Relaxed structures: Mg3Au on amorphous ZrO2

The learned potential PET-MAD made the oxide and the electrode by melting and quenching. DFT then relaxed the atoms toward forces of 0.1 eV/Å.

A periodic stack of oxide and electrode (Au14Mg42O84Zr42), relaxed in r2SCAN:
182
Lattice="10.5 0 0 0 10.5 0 0 0 26.5037" pbc="T T T"
O 0.452 7.759 0.038
O 1.141 5.146 0.074
Zr 8.933 1.247 0.395
Zr 4.527 10.139 0.434
Zr 4.335 3.022 0.549
Zr 7.146 8.233 0.839
O 7.881 4.183 0.948
O 6.17 6.417 0.976
O 2.385 2.586 1.095
O 10.301 2.71 1.118
O 8.114 9.989 1.088
O 2.649 9.902 1.336
O 0.155 0.13 1.517
Zr 0.943 6.465 1.493
O 5.125 1.353 1.647
O 5.33 8.755 1.717
O 4.444 4.541 1.96
O 2.777 7.117 1.961
O 8.221 1.69 2.32
O 10.064 5.392 2.484
Zr 4.757 6.782 2.492
O 8.442 7.722 2.455
Zr 8.783 3.672 2.556
Zr 1.348 1.86 2.676
Zr 9.309 9.554 2.75
O 0.409 7.996 3.043
Zr 2.282 8.929 3.183
Zr 6.372 1.124 3.406
O 6.425 3.206 3.72
O 7.498 9.957 3.74
O 10.475 2.883 3.788
O 1.752 0.257 3.896
O 2.755 2.82 3.854
O 4.087 8.391 3.88
Zr 4.305 3.987 3.951
O 5.948 6.236 4.054
Zr 9.362 6.565 4.099
O 3.378 5.708 4.31
O 8.487 4.712 4.433
O 4.863 0.489 4.514
O 9.871 9.968 4.672
O 0.442 5.908 5.211
O 8.25 7.643 5.434
O 2.037 8.606 5.39
O 7.376 1.425 5.463
Zr 0.247 3.762 5.602
Zr 7.158 3.464 5.7
Zr 4.268 9.479 5.661
O 4.883 3.277 5.82
Zr 8.063 10.003 5.764
Zr 2.397 6.525 5.89
Zr 6.332 6.953 5.854
Zr 0.9 10.398 6.041
O 1.109 1.947 6.188
O 6.224 9.103 6.229
O 2.112 4.343 6.482
O 4.336 7.351 6.46
Zr 3.185 2.445 6.643
O 3.063 0.307 6.719
O 9.082 3.475 6.661
O 6.596 5.182 6.776
O 9.568 10.383 7.099
Mg 5.609 4.633 8.48
Mg 2.242 4.838 8.508
Mg 4.082 7.385 8.547
Mg 9.181 3.589 8.617
Mg 3.005 10.488 8.838
Mg 9.926 0.062 9.03
Mg 0.994 7.776 9
Au 3.773 2.636 9.271
Mg 6.365 1.762 9.639
Au 0.066 5.41 10.013
Mg 8.364 7.259 9.985
Mg 1.268 2.782 10.53
Au 5.854 6.432 10.537
Au 8.907 1.946 10.692
Mg 5.275 9.016 10.827
Mg 7.833 4.503 11.186
Mg 4.802 4.08 11.359
Mg 2.609 6.122 11.358
Mg 3.961 1.209 11.701
Mg 8.479 9.953 11.793
Mg 2.241 9.094 11.95
Au 10.156 7.564 12.069
Mg 6.879 2.056 12.683
Mg 0.01 4.912 12.668
Mg 7.27 7.062 13.038
Mg 10.158 1.956 13.061
Au 4.365 7.545 13.139
Au 2.042 0.789 13.598
Mg 2.523 3.445 13.555
Mg 10.465 9.426 13.946
Mg 5.755 9.891 13.865
Mg 5.313 4.973 14.156
Mg 2.281 6.398 14.407
Au 8.338 0.74 14.537
Mg 8.328 3.821 14.776
Mg 9.847 6.627 14.889
Mg 2.853 9.238 15.083
Mg 4.183 1.78 15.452
Mg 5.173 7.514 15.764
Mg 0.468 1.036 15.93
Au 7.445 6.156 15.853
Mg 8.133 8.917 15.923
Au 3.361 4.395 16.003
Mg 0.635 4.084 16.066
Au 0.469 8.514 16.493
Au 5.84 10.165 16.648
Mg 8.056 1.446 17.1
Mg 5.672 4.743 17.287
Au 3.214 0.086 17.389
Mg 2.277 6.65 17.353
Mg 2.516 2.63 18.049
Mg 9.107 7.005 18.097
Au 10.231 2.51 18.363
Mg 0.741 10.248 18.521
Mg 6.114 8.275 18.788
Mg 5.561 0.876 19.077
O 2.191 5.949 19.175
O 9.881 5.859 19.588
O 7.924 7.808 19.66
Zr 0.883 4.556 19.971
O 4.522 7.904 19.975
O 2.634 3.045 20.051
O 6.265 2.38 20.31
O 6.135 9.847 20.322
O 1.263 10.388 20.403
O 4.013 0.873 20.476
Zr 8.273 2.623 20.581
Zr 3.507 6.289 20.654
O 8.743 0.674 20.784
O 4.964 4.858 20.79
Zr 1.229 1.78 21.126
Zr 7.928 9.427 21.082
Zr 8.838 6.484 21.174
Zr 4.263 9.544 21.238
Zr 4.445 2.742 21.254
O 7.881 4.66 21.517
O 9.737 8.386 21.462
O 10.269 3.276 21.609
O 2.047 5.081 21.672
O 2.578 8.03 21.689
Zr 0.912 9.243 22.063
O 7.159 7.256 22.222
O 2.608 2.488 22.617
Zr 6.074 5.448 22.611
O 0.286 0.589 22.744
O 4.1 6.291 22.734
O 2.828 10.136 22.818
O 8.039 2.274 22.878
O 9.874 6.062 22.907
O 5.066 1.384 22.974
O 5.021 8.819 23.045
O 4.872 3.821 23.128
O 7.896 9.724 23.164
Zr 9.323 4.05 23.451
Zr 2.885 4.64 23.504
Zr 9.096 0.768 23.823
Zr 3.214 8.041 23.772
O 7.299 4.342 24.015
O 1.035 8.433 24.035
Zr 3.238 1.152 24.105
O 0.885 4.365 24.123
Zr 6.734 8.268 24.147
Zr 6.247 2.446 24.288
O 5.918 6.428 24.468
O 2.45 6.35 24.624
Zr 0.367 6.418 24.817
O 9.83 2.499 24.9
O 3.071 3.361 25.214
O 9.254 5.233 25.294
O 1.658 1.108 25.423
O 7.551 1.327 25.368
O 3.204 9.425 25.383
O 9.818 10.361 25.523
O 4.671 1.321 25.603
O 7.967 7.465 25.658
O 5.979 9.219 25.778
Zr 1.053 3.18 25.937
O 5.768 3.755 25.865
Zr 7.247 5.342 25.917
Zr 1.174 9.759 26.185

A periodic stack of oxide and electrode (Au14Mg42O84Zr42), relaxed in r2SCAN:
182
Lattice="10.5 0 0 0 10.5 0 0 0 26.0248" pbc="T T T"
O 3.748 3.351 0.041
Zr 1.273 5.785 0.156
Zr 7.7 2.764 0.278
O 8.967 4.474 0.296
O 0.507 1.003 0.469
O 4.733 6.882 0.647
Zr 1.862 2.543 0.722
O 8.379 0.933 0.829
O 5.807 1.885 0.817
O 6.486 4.508 1.079
O 2.169 7.45 1.106
O 6.519 9.242 1.22
O 7.898 6.873 1.368
O 1.691 4.381 1.613
O 10.439 6.342 1.683
Zr 4.815 3.673 1.784
O 9.25 9.283 1.781
O 3.307 1.488 1.867
Zr 5.191 0.304 2.072
Zr 8.836 5.132 2.205
O 3.92 9.141 2.16
Zr 9.789 0.911 2.311
O 8.64 2.895 2.406
Zr 0.405 8.102 2.583
O 0.914 2.212 2.778
Zr 3.919 7.161 2.795
O 3.767 5.06 2.901
Zr 7.527 8.397 2.88
O 0.905 10.095 2.922
O 5.977 7.065 3.065
O 5.382 2.465 3.234
O 6.845 10.387 3.31
Zr 2.353 0.864 3.655
Zr 1.685 4.248 3.741
O 10.137 4.506 3.8
O 1.95 7.488 3.784
O 7.496 4.879 3.857
O 9.392 7.713 3.881
O 9.155 1.041 4.331
O 4.249 0.318 4.409
O 2.87 2.769 4.398
Zr 8.63 3.157 4.53
Zr 6.223 6.199 4.939
O 4.269 7.126 4.879
O 7.19 8.415 4.978
Zr 7.248 0.171 5.231
Zr 4.862 2.858 5.187
O 6.925 2.2 5.397
O 2.041 5.191 5.443
O 1.714 0.434 5.57
O 5.269 4.663 5.726
Zr 2.354 7.104 5.727
O 9.873 2.809 6.137
Zr 8.916 7.844 6.124
O 7.799 6.155 6.237
Zr 10.469 0.866 6.407
O 0.38 7.439 6.429
Zr 3.97 10.414 6.433
O 8.818 9.983 6.457
O 4.062 1.934 6.789
O 5.978 10.277 6.772
O 3.032 8.688 6.905
Mg 10.326 3.448 8.016
Mg 7.714 5.468 8.065
Mg 2.747 2.24 8.236
Mg 7.441 10.027 8.213
Mg 0.157 6.569 8.258
Mg 2.083 9.247 8.568
Au 8.376 7.765 9.217
Mg 10.323 0.673 9.541
Mg 5.517 7.76 9.663
Mg 7.708 2.381 9.988
Mg 2.401 5.712 10.178
Mg 4.074 0.305 10.344
Au 6.446 5.314 10.374
Mg 9.57 4.986 10.57
Mg 0.121 8.142 10.771
Mg 4.642 3.461 10.929
Au 3.05 8.235 10.854
Mg 1.552 2.805 10.998
Mg 7.959 9.862 11.189
Mg 7.916 7.032 11.908
Mg 4.808 6.391 12.368
Mg 7.308 4.148 12.47
Mg 1.571 10.315 12.451
Mg 9.498 1.687 12.726
Au 3.626 1.762 12.682
Mg 4.284 9.441 12.933
Mg 1.822 7.131 12.998
Mg 6.31 1.181 13.051
Mg 2.439 4.202 13.501
Au 6.832 8.939 13.548
Mg 9.759 5.227 13.737
Mg 9.673 8.591 13.79
Au 7.954 2.958 14.626
Mg 5.158 3.534 14.589
Au 0.318 0.401 14.852
Au 2.413 8.972 14.931
Mg 7.19 6.586 15.065
Mg 2.912 1.255 15.156
Mg 8.202 0.26 15.267
Mg 3.731 6.421 15.431
Mg 5.002 9.226 15.689
Mg 10.427 2.881 15.833
Mg 0.794 6.962 15.829
Au 5.839 1.258 16.245
Au 9.265 5.28 16.488
Au 9.02 8.233 16.491
Au 4.76 4.343 17.149
Mg 7.298 3.577 17.169
Mg 7.054 9.522 17.579
Mg 0.603 9.958 17.622
Au 3.142 0.665 17.695
Au 3.339 8.438 17.747
Mg 5.568 6.711 17.759
Mg 2.581 3.146 18.093
Mg 2.155 6.25 18.32
Mg 9.498 6.715 18.816
O 7.347 2.649 18.923
Zr 5.634 1.538 19.067
O 2.365 4.606 19.395
O 6.883 10.23 19.368
O 0.084 10.179 19.628
O 5.648 6.676 19.736
O 0.824 6.834 19.796
O 8.309 7.837 19.966
Zr 4.91 8.711 20.012
O 0.048 3.121 20.223
O 4.467 2.864 20.328
Zr 4.396 4.885 20.295
O 9.134 5.284 20.273
O 4.679 0.212 20.418
Zr 8.382 3.366 20.47
Zr 8.581 9.793 20.499
Zr 0.819 4.935 20.79
Zr 1.431 8.659 20.767
O 6.632 4.565 20.856
O 8.907 1.357 21.013
Zr 0.534 1.299 21.148
Zr 7.295 6.546 21.132
O 3.412 8.036 21.192
O 2.161 0.019 21.458
O 6.131 8.206 21.737
Zr 3.837 1.42 21.791
O 2.752 5.119 21.803
O 10.163 9.063 21.789
O 6.482 2.093 21.929
O 2.056 2.516 21.918
O 5.091 5.711 22.347
O 7.763 10.011 22.353
O 1.36 7.39 22.538
O 8.331 3.612 22.58
O 8.668 6.578 22.7
O 0.398 4.492 22.779
Zr 6.144 3.957 22.915
Zr 3.38 6.829 22.917
O 10.382 1.101 23.069
Zr 8.074 1.461 23.108
O 4.678 0.348 23.331
O 4.226 3.063 23.275
Zr 10.047 7.794 23.409
Zr 6.09 9.279 23.457
Zr 2.213 3.788 23.595
Zr 9.323 4.562 24.187
O 4.483 8.051 24.169
O 7.124 5.163 24.412
O 6.448 2.651 24.532
O 2.658 5.726 24.509
O 7.114 0.217 24.619
Zr 0.862 0.274 24.659
O 2.393 1.715 24.703
O 8.977 2.542 24.734
O 7.152 8.069 24.827
O 9.765 9.348 24.758
O 10.315 6.346 24.874
O 2.018 9.192 24.871
Zr 4.676 1.689 25.016
O 0.944 3.859 25.247
Zr 6.559 6.394 25.975
Zr 3.588 8.603 26.002
Zr 8.09 9.57 25.991
O 4.463 10.403 26.011

A periodic stack of oxide and electrode (Au14Mg42O84Zr42), relaxed in r2SCAN:
182
Lattice="10.5 0 0 0 10.5 0 0 0 26.3192" pbc="T T T"
O 4.883 2.676 0.044
Zr 9.331 9.203 0.282
Zr 7.394 5.882 0.358
Zr 4.012 7.584 0.404
O 5.289 9.222 0.414
O 2.964 0.603 0.62
Zr 10.218 4.141 0.66
O 8.903 2.401 0.754
O 1.499 2.82 0.864
O 2.248 8.367 1.016
O 0.361 0.101 1.147
Zr 6.816 2.448 1.125
O 7.793 7.927 1.063
O 1.22 5.333 1.157
O 5.573 6.553 1.18
O 10.266 7.948 1.62
O 5.65 0.924 1.746
O 6.62 4.384 1.687
O 8.297 10.379 1.762
O 3.636 4.141 1.907
O 8.921 5.412 1.882
Zr 6.457 9.564 2.127
Zr 2.221 10.024 2.2
Zr 1.387 6.846 2.405
Zr 9.697 1.32 2.548
O 3.553 6.991 2.61
O 10.256 3.343 2.754
Zr 4.968 5.372 2.76
Zr 8.703 7.337 2.93
Zr 2.002 3.237 3.001
O 7.785 2.224 3.129
O 4.085 9.709 3.192
O 1.284 1.065 3.328
Zr 8.105 4.274 3.509
O 6.645 8.054 3.48
O 3.617 2.233 3.761
O 2.09 5.078 3.829
O 1.687 8.692 3.779
O 10.486 6.625 3.853
O 6.056 4.097 3.992
O 6.619 0.082 4.158
O 9.084 8.827 4.247
Zr 3.709 7.86 4.55
Zr 4.58 0.77 4.566
O 9.63 1.11 4.614
O 8.043 6.054 4.579
O 4.675 6.051 4.77
Zr 7.736 1.585 5.242
O 1.325 3.007 5.225
Zr 7.216 8.855 5.347
Zr 1.081 0.976 5.446
Zr 0.212 7.956 5.422
O 8.328 3.601 5.519
O 2.217 7.127 5.724
O 5.044 8.974 5.713
O 3.034 0.324 5.839
O 5.721 2.083 5.781
Zr 5.31 4.163 5.848
Zr 1.785 4.928 5.825
O 0.33 9.778 6.379
O 0.038 5.821 6.5
O 8.72 7.797 6.492
O 7.829 10.459 6.469
Zr 8.448 5.64 6.574
O 3.501 4.285 6.695
O 6.533 4.991 7.11
Mg 3.998 9.722 7.329
Mg 9.153 9.507 7.666
Mg 0.469 5.809 8.526
Mg 3.264 4.147 8.697
Mg 6.354 5.114 9.091
Mg 3.084 7.444 9.199
Au 8.424 6.803 9.286
Au 0.894 3.296 9.519
Mg 6.038 8.399 9.545
Mg 6.66 1.242 9.61
Mg 10.086 1.072 9.848
Au 8.333 9.65 10.335
Mg 2.806 1.423 10.36
Mg 9.145 4.47 10.38
Mg 0.121 8.093 10.443
Au 5.05 3.22 10.595
Mg 1.592 5.38 11.461
Mg 4.669 5.972 11.466
Mg 7.917 7.266 12.048
Mg 2.938 8.571 12.058
Mg 5.173 0.848 12.207
Mg 0.582 2.682 12.305
Mg 6.915 4.026 12.499
Mg 0.328 10.142 12.511
Mg 8.07 0.418 12.71
Au 2.652 0.81 13.017
Au 9.582 4.965 12.954
Mg 3.809 3.386 13.141
Mg 0.442 7.222 13.457
Au 5.991 6.365 13.714
Au 6.447 1.911 14.29
Mg 8.891 2.924 14.57
Mg 3.395 6.402 14.647
Mg 6.375 8.952 14.748
Mg 2.106 9.14 14.963
Mg 0.831 4.541 15.077
Mg 0.996 1.364 15.157
Mg 9.481 9.273 15.18
Mg 8.305 6.385 15.253
Mg 4.169 1.191 15.363
Mg 5.878 4.13 15.648
Au 0.361 7.055 16.089
Au 5.56 6.653 16.436
Mg 7.643 1.096 16.568
Au 10.027 2.689 17.056
Au 2.655 0.019 17.172
Au 7.684 9.027 17.232
Mg 4.921 9.013 17.514
Mg 2.224 2.574 17.727
Mg 10.393 0.02 17.892
Mg 3.81 5.36 17.934
Mg 1.97 8.002 17.893
Mg 0.414 5.166 18.11
Mg 7.229 6.714 18.452
Au 9.676 7.771 18.796
Mg 8.19 3.332 18.957
O 4.764 9.083 19.522
O 7.992 5.229 19.555
O 3.078 2.357 19.665
O 2.37 7.693 19.787
O 0.434 10.265 19.774
Zr 3.784 0.462 19.889
O 4.014 5.356 19.981
O 6.347 3.178 20.16
O 0.475 4.94 20.15
O 6.206 7.145 20.206
Zr 2.305 4.048 20.404
Zr 6.707 9.243 20.532
O 8.193 0.166 20.638
Zr 6.092 5.106 20.644
O 8.878 2.705 20.722
O 5.63 0.599 20.813
Zr 4.121 7.444 20.774
Zr 0.9 8.543 20.939
Zr 10.14 1.103 21.039
Zr 9.341 5.696 21.066
O 2.762 10.099 21.339
Zr 7.173 1.848 21.457
O 1.066 2.486 21.677
O 7.512 5.304 22.147
O 5.063 8.715 22.143
O 10.092 7.369 22.242
O 2.533 4.663 22.325
O 0.253 10.008 22.284
O 4.979 5.975 22.384
O 2.539 7.646 22.443
O 7.569 8.753 22.466
O 8.769 1.091 22.945
O 10.005 4.79 22.882
Zr 3.286 9.494 23.237
O 6.911 2.768 23.273
Zr 1.113 3.57 23.357
Zr 9.202 9.543 23.471
Zr 3.41 6.021 23.749
Zr 6.375 4.697 23.8
Zr 6.19 8.478 23.991
Zr 10.335 6.393 24.156
O 4.984 10.313 24.18
O 4.48 4.349 24.34
O 1.495 5.411 24.505
O 2.084 10.397 24.501
O 4.086 7.908 24.572
Zr 8.373 2.101 24.747
O 2.378 2.615 24.72
O 6.619 6.57 24.803
O 10.201 8.31 24.858
O 10.331 2.959 25.002
O 7.745 9.218 25.002
O 9.738 0.378 25.186
O 7.363 3.981 25.52
Zr 1.167 1.171 25.736
O 9.346 5.682 25.718
O 6.901 1.216 25.752
O 3.447 5.864 25.94
Zr 4.817 0.656 26.031
Zr 3.29 3.842 26.175
